Relaxed structures: P63/mmc Ti(10-10) on P63/mmc BaNiO3(10-10)

2 cells of Ti(10-10) on 1 of BaNiO3(10-10), with [0001] along [0001]; the film is strained by +2.7% and −4.2% in the plane and +1.5% along its normal. The learned potential PET-MAD placed the film on the substrate, for up to three pairs of terminations. DFT then relaxed up to 6 Å on each side of the interface, with the rest of the substrate held and the rest of the film rigid, and the same atoms of each slab alone.

The strained slab of P63/mmc Ti(10-10) alone (Ti20), relaxed in r2SCAN+rVV10:
20
Lattice="4.7635 0 0 0 5.6156 0 0 0 24" pbc="T T F"
Ti 3.525 0.169 6.485
Ti 3.525 2.977 6.485
Ti 1.147 1.573 7.434
Ti 1.147 4.381 7.434
Ti 3.529 1.571 8.871
Ti 3.529 4.379 8.871
Ti 1.148 0.17 9.924
Ti 1.148 2.978 9.924
Ti 3.53 0.165 11.519
Ti 3.53 2.972 11.519
Ti 1.151 1.576 12.475
Ti 1.151 4.384 12.475
Ti 3.523 1.568 14.078
Ti 3.523 4.375 14.078
Ti 1.147 0.169 15.041
Ti 1.147 2.976 15.041
Ti 3.527 0.156 16.536
Ti 3.527 2.964 16.536
Ti 1.144 1.569 17.452
Ti 1.144 4.377 17.452
